Relaxed structures from a DFT study of these cases:
- the reaction MoO2Cl2 → MoOCl2* + O* on bare Co(0001)
- the reaction MoO2Cl2 → MoO2Cl* + Cl* on bare Co(0001)
- MoO2Cl2 adsorbed on bare Co(0001)

They can include metastable forms and reference structures, such as a clean host or a free molecule. Learned potentials proposed many of the starting structures, and made any amorphous part.

A slab (Cl2Co64MoO2, net moment 114.7 μB), relaxed in r2SCAN+rVV10 with the first 32 atoms held:
69
Lattice="9.8533 0 0 -4.9267 8.5332 0 0 0 25" pbc="T T F"
Co 0 1.422 6
Co 2.463 1.422 6
Co 4.927 1.422 6
Co 7.39 1.422 6
Co -1.232 3.556 6
Co 1.232 3.556 6
Co 3.695 3.556 6
Co 6.158 3.556 6
Co -2.463 5.689 6
Co 0 5.689 6
Co 2.463 5.689 6
Co 4.927 5.689 6
Co -3.695 7.822 6
Co -1.232 7.822 6
Co 1.232 7.822 6
Co 3.695 7.822 6
Co 1.232 0.711 8.001
Co 3.695 0.711 8.001
Co 6.158 0.711 8.001
Co 8.622 0.711 8.001
Co 0 2.844 8.001
Co 2.463 2.844 8.001
Co 4.927 2.844 8.001
Co 7.39 2.844 8.001
Co -1.232 4.978 8.001
Co 1.232 4.978 8.001
Co 3.695 4.978 8.001
Co 6.158 4.978 8.001
Co -2.463 7.111 8.001
Co 0 7.111 8.001
Co 2.463 7.111 8.001
Co 4.927 7.111 8.001
Co 6.153 3.503 10.005
Co 1.226 3.566 10.035
Co -2.429 5.717 10.032
Co 4.875 5.702 10.046
Co 1.224 7.823 10.034
Co 3.685 7.84 10.038
Co 0.006 1.427 10.067
Co 2.449 1.429 10.068
Co 4.911 1.435 10.067
Co 7.39 1.433 10.063
Co -1.256 3.581 10.102
Co 3.708 3.584 10.113
Co -0.011 5.682 10.086
Co 2.471 5.68 10.088
Co -3.693 7.83 10.063
Co -1.233 7.839 10.063
Co 6.177 4.919 11.772
Co 3.694 0.73 11.968
Co 6.155 0.682 11.954
Co 8.61 0.729 11.955
Co -0.013 2.86 11.967
Co 2.471 2.867 11.97
Co 1.24 4.966 11.976
Co -2.459 7.129 12.023
Co 0.001 7.116 11.973
Co 2.458 7.119 11.958
Co 4.91 7.148 11.979
Co 1.23 0.752 12.059
Co 4.912 2.805 12.084
Co 7.392 2.813 12.074
Co -1.235 5.01 12.154
Co 3.687 5.013 12.277
O -3.766 7.471 13.554
Mo 5.915 5.623 13.901
Cl 6.136 2.956 14.114
O 4.204 5.317 14.198
Cl -1.595 5.45 14.576

A slab (Cl2Co64MoO2, net moment 114.7 μB), relaxed in r2SCAN+rVV10 with the first 32 atoms held:
69
Lattice="9.8533 0 0 -4.9267 8.5332 0 0 0 25" pbc="T T F"
Co 0 1.422 6
Co 2.463 1.422 6
Co 4.927 1.422 6
Co 7.39 1.422 6
Co -1.232 3.556 6
Co 1.232 3.556 6
Co 3.695 3.556 6
Co 6.158 3.556 6
Co -2.463 5.689 6
Co 0 5.689 6
Co 2.463 5.689 6
Co 4.927 5.689 6
Co -3.695 7.822 6
Co -1.232 7.822 6
Co 1.232 7.822 6
Co 3.695 7.822 6
Co 1.232 0.711 8.001
Co 3.695 0.711 8.001
Co 6.158 0.711 8.001
Co 8.622 0.711 8.001
Co 0 2.844 8.001
Co 2.463 2.844 8.001
Co 4.927 2.844 8.001
Co 7.39 2.844 8.001
Co -1.232 4.978 8.001
Co 1.232 4.978 8.001
Co 3.695 4.978 8.001
Co 6.158 4.978 8.001
Co -2.463 7.111 8.001
Co 0 7.111 8.001
Co 2.463 7.111 8.001
Co 4.927 7.111 8.001
Co 2.451 1.419 10.034
Co 7.374 1.409 10.033
Co -1.221 3.517 10.045
Co -2.505 5.71 10.034
Co 0.041 5.718 10.005
Co 3.693 7.823 10.033
Co -0.003 1.443 10.091
Co 4.914 1.436 10.073
Co 3.694 3.545 10.073
Co 1.197 3.561 10.117
Co 6.142 3.559 10.057
Co 2.452 5.676 10.064
Co 4.905 5.688 10.059
Co -3.689 7.823 10.084
Co -1.248 7.797 10.102
Co 1.216 7.824 10.061
Co -1.191 5.029 11.783
Co 1.235 0.731 11.976
Co 3.685 0.7 11.97
Co 6.144 0.692 11.955
Co 8.611 0.706 11.959
Co 2.438 2.844 11.97
Co 7.367 2.809 11.962
Co 3.669 4.975 11.965
Co 6.133 4.985 12.007
Co 2.485 7.129 11.95
Co 4.915 7.116 11.971
Co 4.898 2.833 12.085
Co 1.271 4.985 12.092
Co 0.017 7.138 12.078
Co -2.498 7.099 12.153
Co -0.036 2.819 12.283
O 6.438 3.643 13.511
Mo -1.722 4.413 13.901
Cl 0.464 5.936 14.111
O -0.607 3.082 14.204
Cl -2.756 6.523 14.576

A slab (Cl2Co64MoO2, net moment 114.9 μB), relaxed in r2SCAN+rVV10 with the first 32 atoms held:
69
Lattice="9.8533 0 0 -4.9267 8.5332 0 0 0 25" pbc="T T F"
Co 0 1.422 6
Co 2.463 1.422 6
Co 4.927 1.422 6
Co 7.39 1.422 6
Co -1.232 3.556 6
Co 1.232 3.556 6
Co 3.695 3.556 6
Co 6.158 3.556 6
Co -2.463 5.689 6
Co 0 5.689 6
Co 2.463 5.689 6
Co 4.927 5.689 6
Co -3.695 7.822 6
Co -1.232 7.822 6
Co 1.232 7.822 6
Co 3.695 7.822 6
Co 1.232 0.711 8.001
Co 3.695 0.711 8.001
Co 6.158 0.711 8.001
Co 8.622 0.711 8.001
Co 0 2.844 8.001
Co 2.463 2.844 8.001
Co 4.927 2.844 8.001
Co 7.39 2.844 8.001
Co -1.232 4.978 8.001
Co 1.232 4.978 8.001
Co 3.695 4.978 8.001
Co 6.158 4.978 8.001
Co -2.463 7.111 8.001
Co 0 7.111 8.001
Co 2.463 7.111 8.001
Co 4.927 7.111 8.001
Co 2.476 1.441 10.043
Co 6.152 3.551 10.038
Co -2.473 5.684 10.047
Co -0.006 5.695 10.041
Co -3.709 7.81 10.004
Co -0.031 1.434 10.08
Co 4.924 1.415 10.076
Co 7.394 1.411 10.101
Co 1.225 3.541 10.085
Co -1.231 3.559 10.056
Co 3.679 3.555 10.061
Co 2.457 5.707 10.053
Co 4.912 5.692 10.053
Co -1.244 7.846 10.063
Co 1.234 7.823 10.084
Co 3.69 7.834 10.117
Co 1.23 0.665 11.899
Co -2.468 7.082 11.946
Co 6.146 0.724 12.032
Co 2.459 2.871 12.049
Co 4.94 2.859 11.96
Co 7.372 2.863 11.954
Co -1.243 5.007 11.966
Co 1.235 4.995 11.952
Co 3.676 4.986 11.97
Co 6.136 4.975 11.968
Co -0.035 7.101 11.958
Co 4.961 7.098 11.984
Co 3.711 0.697 12.064
Co -0.057 2.902 12.058
Co 2.464 7.111 12.064
Co 8.678 0.703 12.225
O 2.383 1.36 13.446
Cl 2.3 8.529 13.923
Mo 0.64 1.142 14.163
Cl -0.322 3.214 14.612
O -4.537 8.344 15.156

A slab (Cl2Co64MoO2, net moment 115.1 μB), relaxed in r2SCAN+rVV10 with the first 32 atoms held:
69
Lattice="9.8533 0 0 -4.9267 8.5332 0 0 0 25" pbc="T T F"
Co 0 1.422 6
Co 2.463 1.422 6
Co 4.927 1.422 6
Co 7.39 1.422 6
Co -1.232 3.556 6
Co 1.232 3.556 6
Co 3.695 3.556 6
Co 6.158 3.556 6
Co -2.463 5.689 6
Co 0 5.689 6
Co 2.463 5.689 6
Co 4.927 5.689 6
Co -3.695 7.822 6
Co -1.232 7.822 6
Co 1.232 7.822 6
Co 3.695 7.822 6
Co 1.232 0.711 8.001
Co 3.695 0.711 8.001
Co 6.158 0.711 8.001
Co 8.622 0.711 8.001
Co 0 2.844 8.001
Co 2.463 2.844 8.001
Co 4.927 2.844 8.001
Co 7.39 2.844 8.001
Co -1.232 4.978 8.001
Co 1.232 4.978 8.001
Co 3.695 4.978 8.001
Co 6.158 4.978 8.001
Co -2.463 7.111 8.001
Co 0 7.111 8.001
Co 2.463 7.111 8.001
Co 4.927 7.111 8.001
Co -0.041 1.441 10.044
Co 7.39 1.426 10.049
Co 3.687 3.559 10.049
Co 6.157 3.563 10.034
Co -0.013 5.695 10.032
Co 2.458 5.691 10.037
Co -3.7 7.785 10.044
Co 1.231 7.825 10.047
Co 2.515 1.438 10.054
Co 4.913 1.414 10.078
Co 1.228 3.542 10.08
Co -1.224 3.565 10.067
Co -2.468 5.7 10.086
Co 4.918 5.696 10.068
Co -1.259 7.838 10.114
Co 3.704 7.829 10.089
Co 1.271 0.702 11.82
Co 1.226 4.995 11.943
Co 6.185 0.717 11.958
Co 7.395 2.845 11.957
Co 4.923 2.872 11.954
Co -1.216 4.972 11.974
Co 3.675 4.957 11.967
Co 6.134 4.979 11.979
Co 0.009 7.102 11.957
Co 2.438 7.086 11.97
Co 8.606 0.694 12.054
Co -0.006 2.851 12.09
Co 2.435 2.874 12.076
Co 4.891 7.111 12.064
Co 3.824 0.715 12.218
Co -2.461 7.101 12.164
O 1.187 1.937 13.431
Mo 2.058 0.315 14.006
O 3.714 0.84 14.207
Cl 4.351 8.156 14.162
Cl -2.557 6.52 14.493

A slab (Cl2Co64MoO2, net moment 114 μB), relaxed in r2SCAN+rVV10 with the first 32 atoms held:
69
Lattice="9.8533 0 0 -4.9267 8.5332 0 0 0 25" pbc="T T F"
Co 0 1.422 6
Co 2.463 1.422 6
Co 4.927 1.422 6
Co 7.39 1.422 6
Co -1.232 3.556 6
Co 1.232 3.556 6
Co 3.695 3.556 6
Co 6.158 3.556 6
Co -2.463 5.689 6
Co 0 5.689 6
Co 2.463 5.689 6
Co 4.927 5.689 6
Co -3.695 7.822 6
Co -1.232 7.822 6
Co 1.232 7.822 6
Co 3.695 7.822 6
Co 1.232 0.711 8.001
Co 3.695 0.711 8.001
Co 6.158 0.711 8.001
Co 8.622 0.711 8.001
Co 0 2.844 8.001
Co 2.463 2.844 8.001
Co 4.927 2.844 8.001
Co 7.39 2.844 8.001
Co -1.232 4.978 8.001
Co 1.232 4.978 8.001
Co 3.695 4.978 8.001
Co 6.158 4.978 8.001
Co -2.463 7.111 8.001
Co 0 7.111 8.001
Co 2.463 7.111 8.001
Co 4.927 7.111 8.001
Co 1.225 3.556 10.04
Co 3.69 3.558 10.046
Co 2.458 5.692 10.041
Co -0.023 1.415 10.079
Co 2.458 1.425 10.054
Co 4.929 1.422 10.076
Co 7.387 1.425 10.115
Co -1.247 3.551 10.07
Co 6.162 3.552 10.074
Co -2.469 5.692 10.056
Co -0.006 5.692 10.052
Co 4.921 5.692 10.054
Co -3.699 7.824 10.053
Co -1.238 7.827 10.06
Co 1.227 7.836 10.067
Co 3.689 7.845 10.079
Co 2.463 7.086 11.948
Co 1.251 0.712 11.967
Co 3.678 0.71 11.996
Co 6.129 0.694 12.048
Co 0.019 2.855 11.951
Co 2.457 2.853 11.97
Co 4.903 2.861 11.958
Co -1.225 4.991 11.971
Co 1.23 4.977 11.971
Co 3.684 4.978 11.97
Co 6.15 4.995 11.988
Co -2.468 7.112 11.971
Co -0.008 7.097 11.974
Co 4.936 7.096 11.969
Co 8.648 0.694 12.126
Co 7.388 2.875 12.058
O 8.892 0.517 14.025
Cl 5.395 0.478 14.34
Cl 7.214 3.542 14.375
Mo 7.557 1.266 14.932
O 7.665 1.158 16.605

A slab (Cl2Co64MoO2, net moment 114.5 μB), relaxed in r2SCAN+rVV10 with the first 32 atoms held:
69
Lattice="9.8533 0 0 -4.9267 8.5332 0 0 0 25" pbc="T T F"
Co 0 1.422 6
Co 2.463 1.422 6
Co 4.927 1.422 6
Co 7.39 1.422 6
Co -1.232 3.556 6
Co 1.232 3.556 6
Co 3.695 3.556 6
Co 6.158 3.556 6
Co -2.463 5.689 6
Co 0 5.689 6
Co 2.463 5.689 6
Co 4.927 5.689 6
Co -3.695 7.822 6
Co -1.232 7.822 6
Co 1.232 7.822 6
Co 3.695 7.822 6
Co 1.232 0.711 8.001
Co 3.695 0.711 8.001
Co 6.158 0.711 8.001
Co 8.622 0.711 8.001
Co 0 2.844 8.001
Co 2.463 2.844 8.001
Co 4.927 2.844 8.001
Co 7.39 2.844 8.001
Co -1.232 4.978 8.001
Co 1.232 4.978 8.001
Co 3.695 4.978 8.001
Co 6.158 4.978 8.001
Co -2.463 7.111 8.001
Co 0 7.111 8.001
Co 2.463 7.111 8.001
Co 4.927 7.111 8.001
Co -0.019 1.429 10.017
Co -1.243 3.564 10.04
Co 2.451 5.686 10.038
Co -1.25 7.808 10.038
Co 2.462 1.446 10.08
Co 4.953 1.443 10.055
Co 7.371 1.42 10.064
Co 1.245 3.545 10.09
Co 3.68 3.537 10.106
Co 6.135 3.564 10.061
Co -2.476 5.693 10.073
Co -0.004 5.685 10.052
Co 4.914 5.702 10.078
Co -3.702 7.805 10.063
Co 1.222 7.835 10.071
Co 3.705 7.814 10.071
Co 1.167 0.717 11.925
Co 3.753 0.671 11.911
Co 8.585 0.722 11.944
Co -0.033 2.846 11.953
Co 7.4 2.865 11.956
Co -1.242 4.988 11.979
Co 1.236 4.982 11.974
Co 3.682 4.967 11.971
Co 6.145 4.966 11.974
Co 0 7.083 11.98
Co 2.457 7.107 11.963
Co 6.189 0.691 12.088
Co 4.934 2.876 12.068
Co -2.446 7.106 12.059
Co 4.896 7.103 12.102
Co 2.406 2.838 12.2
O -3.651 8.049 13.479
Mo 2.708 0.647 14.026
Cl 5.187 1.604 14.055
O 2.147 2.296 14.156
Cl -1.493 7.816 15.726

A slab (Cl2Co64MoO2, net moment 114.9 μB), relaxed in r2SCAN+rVV10 with the first 32 atoms held:
69
Lattice="9.8533 0 0 -4.9267 8.5332 0 0 0 25" pbc="T T F"
Co 0 1.422 6
Co 2.463 1.422 6
Co 4.927 1.422 6
Co 7.39 1.422 6
Co -1.232 3.556 6
Co 1.232 3.556 6
Co 3.695 3.556 6
Co 6.158 3.556 6
Co -2.463 5.689 6
Co 0 5.689 6
Co 2.463 5.689 6
Co 4.927 5.689 6
Co -3.695 7.822 6
Co -1.232 7.822 6
Co 1.232 7.822 6
Co 3.695 7.822 6
Co 1.232 0.711 8.001
Co 3.695 0.711 8.001
Co 6.158 0.711 8.001
Co 8.622 0.711 8.001
Co 0 2.844 8.001
Co 2.463 2.844 8.001
Co 4.927 2.844 8.001
Co 7.39 2.844 8.001
Co -1.232 4.978 8.001
Co 1.232 4.978 8.001
Co 3.695 4.978 8.001
Co 6.158 4.978 8.001
Co -2.463 7.111 8.001
Co 0 7.111 8.001
Co 2.463 7.111 8.001
Co 4.927 7.111 8.001
Co -0.023 1.444 10.02
Co 2.482 1.412 10.043
Co 3.693 3.558 10.043
Co -2.458 5.676 10.033
Co 2.462 5.68 10.047
Co 4.922 1.414 10.077
Co 7.384 1.427 10.06
Co 1.216 3.548 10.067
Co 6.158 3.548 10.056
Co -1.237 3.552 10.101
Co -0.011 5.695 10.076
Co 4.921 5.712 10.087
Co -3.724 7.81 10.082
Co -1.219 7.837 10.06
Co 1.228 7.814 10.06
Co 3.707 7.815 10.075
Co 1.191 0.794 11.938
Co 6.142 4.975 11.944
Co -2.427 7.079 11.923
Co 6.177 0.707 11.972
Co 8.624 0.685 11.955
Co 2.471 2.847 11.974
Co 4.914 2.833 11.97
Co -1.232 4.989 12.016
Co 1.254 4.99 11.964
Co 3.692 4.965 11.975
Co 2.468 7.114 11.969
Co 3.688 0.717 12.073
Co 0.036 2.836 12.075
Co 7.344 2.82 12.051
Co 0.031 7.098 12.05
Co 4.943 7.09 12.233
O -1.546 7.872 13.598
Cl -1.273 3.603 13.874
Mo -3.248 8.484 14.002
O 5.433 7.194 14.18
Cl 1.646 1.614 15.544

A slab (Cl2Co64MoO2, net moment 115.8 μB), relaxed in r2SCAN+rVV10 with the first 32 atoms held:
69
Lattice="9.8533 0 0 -4.9267 8.5332 0 0 0 25" pbc="T T F"
Co 0 1.422 6
Co 2.463 1.422 6
Co 4.927 1.422 6
Co 7.39 1.422 6
Co -1.232 3.556 6
Co 1.232 3.556 6
Co 3.695 3.556 6
Co 6.158 3.556 6
Co -2.463 5.689 6
Co 0 5.689 6
Co 2.463 5.689 6
Co 4.927 5.689 6
Co -3.695 7.822 6
Co -1.232 7.822 6
Co 1.232 7.822 6
Co 3.695 7.822 6
Co 1.232 0.711 8.001
Co 3.695 0.711 8.001
Co 6.158 0.711 8.001
Co 8.622 0.711 8.001
Co 0 2.844 8.001
Co 2.463 2.844 8.001
Co 4.927 2.844 8.001
Co 7.39 2.844 8.001
Co -1.232 4.978 8.001
Co 1.232 4.978 8.001
Co 3.695 4.978 8.001
Co 6.158 4.978 8.001
Co -2.463 7.111 8.001
Co 0 7.111 8.001
Co 2.463 7.111 8.001
Co 4.927 7.111 8.001
Co 2.462 1.418 10.039
Co 4.929 1.423 10.034
Co 3.689 3.556 10.042
Co 2.464 5.686 10.036
Co -3.707 7.825 10.013
Co -1.224 7.829 10.027
Co 1.232 7.821 10.038
Co -0.01 1.428 10.107
Co 7.402 1.429 10.095
Co 1.213 3.549 10.054
Co -1.234 3.563 10.128
Co 6.17 3.561 10.071
Co -2.47 5.674 10.094
Co -0.014 5.691 10.052
Co 4.936 5.677 10.07
Co 3.695 7.834 10.056
Co 1.264 0.694 11.967
Co 3.696 0.725 11.974
Co 6.131 0.7 11.952
Co 2.463 2.83 11.958
Co 4.905 2.83 11.954
Co 1.242 4.976 11.95
Co 3.678 4.973 11.956
Co 0 7.137 11.957
Co 2.458 7.106 11.957
Co 4.936 7.122 11.956
Co -2.456 7.169 11.957
Co 8.614 0.643 12.139
Co 0.045 2.837 12.119
Co 7.336 2.851 12.112
Co -1.176 5.026 12.069
Co 6.127 4.961 12.091
O 8.608 2.122 13.25
O 5.944 5.345 14.086
Mo -2.582 6.454 14.1
Cl -0.646 5.244 14.483
Cl -2.7 8.309 15.401
